Relaxed crystal structures

Sr2Fe2O5 (Ima2), relaxed in r2SCAN:
{"group": "Ima2", "cell": {"a": 15.459, "b": 5.682, "c": 5.527}, "sites": [["Sr", "8c", 0.1092, 0.0155, 0.5], ["Fe", "4a", 0, 0, 0.0045], ["Fe", "4b", 0.25, 0.9334, 0.9658], ["O", "8c", 0.9916, 0.2525, 0.2529], ["O", "8c", 0.1398, 0.0507, 0.018], ["O", "4b", 0.25, 0.8551, 0.6349]]}

SrTa2O6 (P4/mmm), relaxed in r2SCAN:
{"group": "P4/mmm", "cell": {"a": 3.933, "c": 7.968}, "sites": [["Sr", "1a", 0, 0, 0], ["Ta", "2h", 0.5, 0.5, 0.2605], ["O", "1c", 0.5, 0.5, 0], ["O", "1d", 0.5, 0.5, 0.5], ["O", "4i", 0, 0.5, 0.2334]]}

SrW2O7 (I4/mmm), relaxed in r2SCAN:
{"group": "I4/mmm", "cell": {"a": 3.844, "c": 17.058}, "sites": [["Sr", "2b", 0, 0, 0.5], ["W", "4e", 0, 0, 0.1291], ["O", "2a", 0, 0, 0], ["O", "4e", 0, 0, 0.2283], ["O", "8g", 0, 0.5, 0.112]]}

Sr2Ta2W2O13 (I4/mmm), relaxed in r2SCAN:
{"group": "I4/mmm", "cell": {"a": 3.89, "c": 32.912}, "sites": [["Sr", "4e", 0.5, 0.5, 0.1211], ["Ta", "4e", 0, 0, 0.0581], ["W", "4e", 0, 0, 0.1877], ["O", "2a", 0, 0, 0], ["O", "4e", 0, 0, 0.1217], ["O", "4e", 0, 0, 0.2391], ["O", "8g", 0, 0.5, 0.0649], ["O", "8g", 0, 0.5, 0.1792]]}

Sr2Ta2Mo2O13 (Fmm2), relaxed in r2SCAN:
{"group": "Fmm2", "cell": {"a": 32.55, "b": 5.55, "c": 5.556}, "sites": [["Sr", "8d", 0.1214, 0, 0.51], ["Ta", "8d", 0.0587, 0, 0.0024], ["Mo", "8d", 0.1879, 0, 0.0368], ["O", "4a", 0, 0, -0.0042], ["O", "8d", 0.1223, 0, -0.0084], ["O", "8d", 0.2389, 0, -0.0077], ["O", "16e", 0.0651, 0.2495, 0.2485], ["O", "16e", 0.1794, 0.2492, 0.2452]]}

Cs2Ta4O11 (P-3m1), relaxed in r2SCAN:
{"group": "P-3m1", "cell": {"a": 6.035, "c": 7.98}, "sites": [["Cs", "2d", "1/3", "2/3", 0.9007], ["Ta", "2c", 0, 0, 0.2509], ["Ta", "2d", "1/3", "2/3", 0.3896], ["O", "1a", 0, 0, 0], ["O", "1b", 0, 0, 0.5], ["O", "6i", 0.1807, 0.8193, 0.234], ["O", "3f", 0.5, 0, 0.5]]}

Rb2Ta4O11 (P-3m1), relaxed in r2SCAN:
{"group": "P-3m1", "cell": {"a": 5.999, "c": 7.918}, "sites": [["Rb", "2d", "1/3", "2/3", 0.9077], ["Ta", "2c", 0, 0, 0.2493], ["Ta", "2d", "1/3", "2/3", 0.3875], ["O", "1a", 0, 0, 0], ["O", "1b", 0, 0, 0.5], ["O", "6i", 0.1815, 0.8185, 0.2285], ["O", "3f", 0.5, 0, 0.5]]}

Fr2Ta4O11 (P-3m1), relaxed in r2SCAN:
{"group": "P-3m1", "cell": {"a": 6.057, "c": 8.013}, "sites": [["Fr", "2d", "1/3", "2/3", 0.8985], ["Ta", "2c", 0, 0, 0.2518], ["Ta", "2d", "1/3", "2/3", 0.3909], ["O", "1a", 0, 0, 0], ["O", "1b", 0, 0, 0.5], ["O", "6i", 0.1802, 0.8198, 0.2369], ["O", "3f", 0.5, 0, 0.5]]}

Cs2Ta4O11 (P3m1), relaxed in r2SCAN:
{"group": "P3m1", "cell": {"a": 6.014, "c": 8.11}, "sites": [["Cs", "1a", 0, 0, 0.001], ["Cs", "1b", "1/3", "2/3", 0.1937], ["Ta", "1a", 0, 0, 0.4866], ["Ta", "1b", "1/3", "2/3", 0.7064], ["Ta", "1c", "2/3", "1/3", 0.3704], ["Ta", "1c", "2/3", "1/3", 0.8659], ["O", "1c", "2/3", "1/3", 0.0961], ["O", "1c", "2/3", "1/3", 0.5993], ["O", "3d", 0.1668, 0.8332, 0.5953], ["O", "3d", 0.4852, 0.5148, 0.8606], ["O", "3d", 0.8462, 0.1538, 0.3321]]}

Cs2Ta4O11 (P3m1), relaxed in PBEsol:
{"group": "P3m1", "cell": {"a": 6.01, "c": 8.033}, "sites": [["Cs", "1a", 0, 0, 0.001], ["Cs", "1b", "1/3", "2/3", 0.1945], ["Ta", "1a", 0, 0, 0.4866], ["Ta", "1b", "1/3", "2/3", 0.7079], ["Ta", "1c", "2/3", "1/3", 0.3664], ["Ta", "1c", "2/3", "1/3", 0.8639], ["O", "1c", "2/3", "1/3", 0.0984], ["O", "1c", "2/3", "1/3", 0.6004], ["O", "3d", 0.1668, 0.8332, 0.5963], ["O", "3d", 0.4849, 0.5151, 0.8635], ["O", "3d", 0.8467, 0.1533, 0.3307]]}

Ta2Mo2O11 (R-3m), relaxed in r2SCAN:
{"group": "R-3m", "cell": {"a": 5.645, "c": 25.653}, "sites": [["Ta", "6c", 0, 0, 0.372], ["Mo", "6c", 0, 0, 0.113], ["O", "6c", 0, 0, 0.1792], ["O", "18h", 0.1716, 0.8284, 0.089], ["O", "9e", 0.5, 0, 0]]}

Cs2Ta4O11 (Imm2), relaxed in r2SCAN:
{"group": "Imm2", "cell": {"a": 7.895, "b": 7.345, "c": 10.132}, "sites": [["Cs", "2a", 0, 0, 0.5], ["Cs", "2b", 0, 0.5, 0.2119], ["Ta", "4c", 0.2852, 0, 0.1012], ["Ta", "4d", 0, 0.2507, 0.8642], ["O", "2a", 0, 0, 0.7982], ["O", "2b", 0, 0.5, 0.5168], ["O", "2b", 0, 0.5, 0.9294], ["O", "8e", 0.1701, 0.1829, 0.0033], ["O", "8e", 0.3158, 0.1815, 0.2405]]}

Cs2Ta4O11 (R-3m), relaxed in r2SCAN:
{"group": "R-3m", "cell": {"a": 5.799, "c": 35.414}, "sites": [["Cs", "6c", 0, 0, 0.2119], ["Ta", "6c", 0, 0, 0.3606], ["Ta", "6c", 0, 0, 0.0784], ["O", "6c", 0, 0, 0.1294], ["O", "18h", 0.1772, 0.8228, 0.0638], ["O", "9e", 0.5, 0, 0]]}
